Relaxed surfaces of Fe3Co (P4/mmm)

Miller indices refer to the conventional cell with roughly a = 4.0 Å, c = 2.8 Å. A slab's termination, or an adsorbate's site, needn't be the most stable one. Unless it was free, the lattice is the bulk crystal's, which may come from another functional.

A (100) slab (3 Co and 9 Fe atoms, net moment 30 μB), relaxed in r2SCAN with the first 4 atoms held:
12
Lattice="2.8338 0 0 0 4.0215 0 0 0 24.1938" pbc="T T F"
Fe 0 0 11.092
Fe 1.417 2.011 11.092
Fe 1.417 0 13.102
Co 0 2.011 13.102
Fe 0 0 7.032
Fe 1.417 2.011 7.119
Fe 1.417 0 9.065
Co 0 2.011 9.081
Fe 0 0 15.127
Fe 1.417 2.011 15.12
Co 0 2.011 17.047
Fe 1.417 0 17.147

A (111) slab (6 Co and 18 Fe atoms, net moment 60.3 μB), relaxed in r2SCAN:
24
Lattice="4.9196 0 0 1.6323 4.641 0 0 0 24.1763" pbc="T T F"
Fe 6.539 4.632 7.021
Fe 2.445 0.016 7.09
Fe 0.827 2.301 7.09
Co 3.287 2.328 7.144
Co 1.639 1.161 9.075
Fe 4.108 1.163 9.069
Fe 2.46 3.489 9.069
Fe 4.928 3.491 9.068
Co 0.015 0.01 11.087
Fe 2.474 0.006 11.09
Fe 0.827 2.332 11.09
Fe 3.286 2.327 11.081
Fe 1.657 1.173 13.095
Fe 4.116 1.169 13.087
Fe 2.469 3.495 13.087
Co 4.928 3.491 13.089
Fe 0.014 0.01 15.108
Fe 2.482 0.012 15.107
Fe 0.834 2.338 15.107
Co 3.304 2.34 15.102
Co 1.655 1.173 17.033
Fe 4.116 1.2 17.087
Fe 2.498 3.485 17.087
Fe 4.955 3.51 17.155

A (110) slab (4 Co and 12 Fe atoms, net moment 41.1 μB), relaxed in r2SCAN with the first 8 atoms held:
16
Lattice="2.8338 0 0 0 5.6873 0 0 0 24.0927" pbc="T T F"
Fe 0 0 9.914
Co 0 2.844 9.914
Fe 1.417 1.422 11.335
Fe 1.417 4.265 11.335
Co 0 0 12.757
Fe 0 2.844 12.757
Fe 1.417 1.422 14.179
Fe 1.417 4.265 14.179
Fe 0 2.844 7.063
Co 0 0 7.161
Fe 1.417 1.418 8.459
Fe 1.417 4.269 8.459
Co 0 2.844 15.641
Fe 0 0 15.656
Fe 1.417 1.432 16.985
Fe 1.417 4.255 16.985

A (101) slab (5 Co and 15 Fe atoms, net moment 50.7 μB), relaxed in r2SCAN with the first 8 atoms held:
20
Lattice="4.0215 0 0 0 4.9196 0 0 0 24.564" pbc="T T F"
Fe 2.011 2.448 10.545
Co 2.011 4.908 10.545
Fe 0 0.805 11.703
Fe 0 3.265 11.703
Co 2.011 1.621 12.861
Fe 2.011 4.081 12.861
Fe 0 2.437 14.019
Fe 0 4.897 14.019
Fe 0 4.826 7.114
Fe 0 2.346 7.171
Fe 2.011 0.82 8.194
Co 2.011 3.288 8.199
Fe 0 1.624 9.388
Fe 0 4.084 9.388
Fe 2.011 0.805 15.184
Co 2.011 3.256 15.182
Fe 0 1.594 16.391
Fe 0 4.047 16.378
Co 2.011 0.061 17.362
Fe 2.011 2.561 17.446

A (210) slab (6 Co and 18 Fe atoms, net moment 61.6 μB), relaxed in r2SCAN with the first 8 atoms held:
24
Lattice="2.8338 0 0 0 8.9924 0 0 0 24.0316" pbc="T T F"
Fe 0 1.798 10.667
Fe 1.417 6.295 10.667
Fe 1.417 0 11.566
Co 0 4.496 11.566
Fe 1.417 2.698 12.465
Fe 0 7.194 12.465
Co 0 0.899 13.365
Fe 1.417 5.395 13.365
Fe 0 0.127 7.092
Fe 1.417 4.464 7.161
Fe 1.417 7.233 7.93
Co 0 2.692 7.991
Fe 0 5.412 8.832
Fe 1.417 0.9 8.87
Fe 1.417 3.595 9.762
Co 0 8.088 9.759
Fe 0 3.609 14.268
Fe 1.417 8.1 14.276
Fe 1.417 1.791 15.154
Co 0 6.274 15.182
Fe 1.417 4.444 16.114
Fe 0 0.014 16.169
Co 0 2.606 16.843
Fe 1.417 7.114 16.881

A (112) slab (18 Co and 54 Fe atoms, net moment 183.1 μB), relaxed in r2SCAN:
72
Lattice="5.6873 0 0 0 12.7083 0 0 0 25.5536" pbc="T T F"
Fe 1.432 12.052 7.179
Fe 4.256 12.052 7.179
Fe 0 1.254 7.662
Co 2.844 1.208 7.78
Fe 0 7.384 7.757
Co 2.844 7.604 7.839
Fe 1.435 3.159 8.33
Fe 4.252 3.159 8.33
Fe 1.406 9.457 8.31
Fe 4.282 9.457 8.31
Fe 2.844 5.127 8.853
Co 0 5.058 8.98
Co 0 11.395 8.957
Fe 2.844 11.379 8.977
Fe 1.42 0.613 9.612
Fe 4.267 0.613 9.612
Fe 1.42 6.96 9.622
Fe 4.267 6.96 9.622
Fe 0 2.529 10.209
Co 2.844 2.545 10.218
Fe 0 8.877 10.221
Co 2.844 8.883 10.247
Fe 1.427 4.437 10.853
Fe 4.26 4.437 10.853
Fe 1.421 10.777 10.886
Fe 4.266 10.777 10.886
Co 0 6.33 11.531
Fe 2.844 6.331 11.528
Co 0 12.685 11.503
Fe 2.844 12.69 11.506
Fe 1.421 1.893 12.132
Fe 4.267 1.893 12.132
Fe 1.421 8.236 12.144
Fe 4.266 8.236 12.144
Fe 0 3.791 12.777
Co 2.844 3.791 12.777
Fe 0 10.145 12.777
Co 2.844 10.145 12.777
Fe 1.421 5.689 13.422
Fe 4.267 5.689 13.422
Fe 1.421 12.055 13.41
Fe 4.266 12.055 13.41
Co 0 1.252 14.023
Fe 2.844 1.252 14.026
Fe 2.844 7.601 14.047
Co 0 7.606 14.05
Fe 1.427 3.146 14.701
Fe 4.26 3.146 14.701
Fe 1.421 9.514 14.667
Fe 4.266 9.514 14.667
Co 2.844 5.037 15.336
Fe 0 5.054 15.345
Fe 0 11.414 15.333
Co 2.844 11.408 15.307
Fe 1.42 0.623 15.931
Fe 4.267 0.623 15.931
Fe 1.42 6.97 15.941
Fe 4.267 6.97 15.941
Co 0 2.525 16.573
Co 0 8.896 16.596
Fe 2.844 8.912 16.576
Fe 2.844 2.455 16.7
Fe 1.435 4.424 17.224
Fe 4.252 4.424 17.224
Fe 1.406 10.834 17.243
Fe 4.282 10.834 17.243
Co 2.844 12.687 17.715
Fe 0 0.199 17.796
Co 2.844 6.375 17.773
Fe 0 6.329 17.892
Fe 1.432 8.239 18.375
Fe 4.256 8.239 18.375

A (310) slab (9 Co and 27 Fe atoms, net moment 91.7 μB), relaxed in r2SCAN with the first 14 atoms held:
36
Lattice="2.8338 0 0 0 12.7172 0 0 0 25.5854" pbc="T T F"
Fe 1.417 1.908 10.885
Fe 1.417 8.266 10.885
Co 0 0 11.521
Fe 0 6.359 11.521
Fe 1.417 4.451 12.157
Fe 1.417 10.81 12.157
Fe 0 2.543 12.793
Co 0 8.902 12.793
Fe 1.417 0.636 13.429
Fe 1.417 6.994 13.429
Co 0 5.087 14.064
Fe 0 11.445 14.064
Fe 1.417 3.179 14.7
Fe 1.417 9.538 14.7
Fe 1.417 0.597 7.162
Fe 0 5.226 7.75
Co 0 11.461 7.783
Fe 1.417 3.234 8.311
Fe 1.417 9.522 8.341
Fe 0 1.299 8.955
Co 0 7.627 8.988
Fe 1.417 5.735 9.615
Fe 1.417 12.084 9.621
Co 0 3.819 10.239
Fe 0 10.164 10.236
Co 0 1.273 15.35
Fe 0 7.638 15.344
Fe 1.417 5.715 15.95
Fe 1.417 12.069 15.974
Co 0 10.13 16.609
Fe 0 3.834 16.711
Fe 1.417 1.866 17.222
Fe 1.417 8.204 17.289
Co 0 6.258 17.744
Fe 0 12.676 17.906
Fe 1.417 10.731 18.41

A (311) slab (9 Co and 27 Fe atoms, net moment 92.1 μB), relaxed in r2SCAN:
36
Lattice="4.9196 0 0 0.0228 8.029 0 0 0 23.4219" pbc="T T F"
Fe 3.996 0.048 7.128
Fe 1.504 4.04 7.072
Fe 3.951 3.937 7.152
Co 1.573 8.014 7.21
Fe 0.05 5.995 8.131
Fe 2.453 2.002 8.183
Co 4.925 2.011 8.219
Fe 2.514 6.012 8.187
Fe 0.833 4.013 9.389
Co 3.287 4.006 9.39
Fe 0.843 8.008 9.393
Fe 3.31 8.018 9.378
Fe 1.648 1.996 10.547
Co 1.667 6.009 10.543
Fe 4.128 6.01 10.547
Fe 4.105 1.994 10.55
Fe 0.023 4.001 11.711
Fe 2.483 4.001 11.711
Co 0.034 8.015 11.711
Fe 2.494 8.015 11.711
Fe 0.837 1.991 12.875
Co 3.298 1.992 12.879
Fe 0.86 6.007 12.872
Fe 3.317 6.005 12.875
Co 1.678 3.995 14.032
Fe 4.132 3.988 14.033
Fe 1.678 8.012 14.043
Fe 4.145 8.022 14.029
Fe 2.451 1.989 15.234
Co 0.041 5.99 15.203
Fe 2.512 5.999 15.238
Fe 4.915 2.006 15.291
Co 3.415 8.016 16.212
Fe 3.461 3.961 16.35
Fe 1.014 4.064 16.27
Fe 0.97 7.953 16.294

A (221) slab (18 Co and 54 Fe atoms, net moment 183.1 μB), relaxed in r2SCAN:
72
Lattice="5.6873 0 0 0 12.6818 0 0 0 25.5774" pbc="T T F"
Fe 0 0.152 7.103
Co 2.844 0.017 7.23
Fe 1.392 10.822 7.745
Fe 4.295 10.822 7.745
Fe 1.444 4.464 7.8
Fe 4.243 4.464 7.8
Fe 0 2.524 8.234
Fe 2.844 8.898 8.258
Co 2.844 2.564 8.371
Co 0 8.914 8.411
Fe 1.429 6.979 8.922
Fe 4.259 6.979 8.922
Fe 1.422 0.639 8.989
Fe 4.265 0.639 8.989
Fe 0 5.061 9.584
Co 2.844 5.09 9.611
Co 0 11.418 9.632
Fe 2.844 11.386 9.63
Fe 1.422 3.154 10.239
Fe 4.266 3.154 10.239
Fe 1.427 9.492 10.24
Fe 4.261 9.492 10.24
Co 0 1.262 10.891
Fe 2.844 1.255 10.905
Fe 0 7.589 10.857
Co 2.844 7.595 10.855
Fe 1.419 5.699 11.523
Fe 4.268 5.699 11.523
Fe 1.424 12.037 11.531
Fe 4.263 12.037 11.531
Co 0 3.793 12.142
Fe 2.844 3.793 12.138
Fe 0 10.126 12.152
Co 2.844 10.126 12.159
Fe 1.422 1.886 12.789
Fe 4.265 1.886 12.789
Fe 1.422 8.227 12.789
Fe 4.265 8.227 12.789
Co 0 6.329 13.419
Fe 2.844 6.329 13.426
Fe 0 12.662 13.44
Co 2.844 12.661 13.436
Fe 1.419 4.417 14.047
Fe 4.268 4.417 14.047
Fe 1.424 10.756 14.054
Fe 4.263 10.756 14.054
Fe 0 2.517 14.672
Co 2.844 2.511 14.687
Co 0 8.86 14.723
Fe 2.844 8.865 14.721
Fe 1.422 0.618 15.338
Fe 4.265 0.618 15.338
Fe 1.417 6.963 15.337
Fe 4.27 6.963 15.337
Co 2.844 5.036 15.946
Fe 0 5.069 15.947
Co 0 11.364 15.967
Fe 2.844 11.394 15.993
Fe 1.422 3.133 16.588
Fe 4.266 3.133 16.588
Fe 1.415 9.475 16.656
Fe 4.272 9.475 16.656
Co 0 1.209 17.207
Co 2.844 7.541 17.167
Fe 2.844 1.249 17.343
Fe 0 7.557 17.319
Fe 1.452 5.633 17.832
Fe 4.236 5.633 17.832
Fe 1.4 11.991 17.778
Fe 4.287 11.991 17.778
Co 0 3.755 18.347
Fe 2.844 3.62 18.474

A (211) slab (14 Co and 42 Fe atoms, net moment 142.5 μB), relaxed in r2SCAN:
56
Lattice="4.9196 0 0 -1.6095 12.2696 0 0 0 24.7693" pbc="T T F"
Fe 3.162 1.818 7.107
Fe 0.692 1.655 7.169
Fe 2.445 11.866 7.849
Fe 0.749 5.731 7.891
Co 0.008 11.844 7.923
Co 3.221 5.656 7.971
Fe 1.689 3.509 8.51
Fe 3.284 9.622 8.494
Fe 4.151 3.507 8.579
Fe 0.82 9.616 8.576
Fe -0.772 7.458 9.301
Co 1.689 7.46 9.321
Co -0.013 1.313 9.375
Fe 2.454 1.323 9.37
Fe 2.483 5.243 10.111
Fe 0.033 5.251 10.099
Fe -0.796 11.372 10.105
Fe 1.672 11.372 10.095
Co 0.04 9.192 10.839
Fe 2.507 9.191 10.835
Fe 0.839 3.056 10.878
Co 3.296 3.054 10.877
Fe 1.639 0.858 11.645
Fe 0.856 7.002 11.613
Fe 3.316 7.002 11.612
Fe 4.098 0.855 11.65
Co 1.666 4.805 12.385
Fe 4.126 4.805 12.385
Fe 0.862 10.939 12.385
Co 3.322 10.939 12.385
Fe -0.765 8.754 13.119
Fe 1.694 8.751 13.124
Fe 0.017 2.607 13.158
Fe 2.477 2.607 13.156
Fe 0.826 0.418 13.934
Co 3.293 0.417 13.93
Co 0.037 6.555 13.892
Fe 2.494 6.553 13.892
Fe 0.85 4.366 14.658
Fe 3.3 4.358 14.67
Fe 0.051 10.507 14.674
Fe 2.52 10.507 14.664
Co 1.644 2.149 15.448
Fe 0.879 8.286 15.4
Co 3.346 8.296 15.394
Fe 4.105 2.151 15.468
Fe 4.101 6.102 16.191
Fe 0.904 12.262 16.194
Fe 1.644 6.1 16.259
Fe -1.561 12.257 16.276
Co 0.112 3.953 16.799
Co 1.716 10.034 16.846
Fe 2.584 3.878 16.878
Fe -0.721 10.013 16.921
Fe 2.641 7.954 17.6
Fe 0.171 7.791 17.662

A (100) slab (12 Co and 36 Fe atoms, net moment 121.7 μB), relaxed in r2SCAN:
48
Lattice="2.8338 0 0 0 16.0861 0 0 0 26.2046" pbc="T T F"
Fe 0 3.987 7.095
Fe 1.417 1.949 7.166
Fe 1.417 5.993 7.209
Fe 0 15.992 7.207
Fe 1.417 8.083 8.979
Fe 1.417 12.091 9.023
Fe 1.417 0.007 9.146
Co 0 2.01 9.143
Fe 1.417 4.015 9.124
Co 0 6.039 9.104
Co 0 10.083 9.095
Co 0 14.104 9.076
Fe 0 8.048 11.028
Fe 1.417 10.064 11.027
Fe 0 12.078 11.031
Fe 0 0.011 11.148
Fe 0 4.03 11.129
Fe 1.417 6.038 11.115
Fe 1.417 14.083 11.065
Fe 1.417 2.017 11.158
Fe 1.417 4.029 13.141
Co 0 6.039 13.116
Fe 1.417 8.051 13.053
Co 0 10.065 13.051
Fe 1.417 12.072 13.064
Co 0 14.082 13.089
Fe 1.417 0.008 13.151
Co 0 2.022 13.154
Fe 1.417 10.06 15.047
Fe 1.417 6.04 15.14
Fe 0 8.054 15.057
Fe 0 12.073 15.075
Fe 1.417 14.081 15.089
Fe 0 0.005 15.177
Fe 1.417 2.021 15.178
Fe 0 4.035 15.173
Co 0 2.04 17.109
Co 0 6.061 17.128
Fe 1.417 8.05 17.059
Co 0 10.053 17.062
Fe 1.417 12.058 17.081
Co 0 14.082 17.1
Fe 1.417 0.04 17.226
Fe 1.417 4.048 17.182
Fe 0 7.949 18.998
Fe 1.417 9.993 19.039
Fe 1.417 14.036 18.995
Fe 0 12.03 19.11
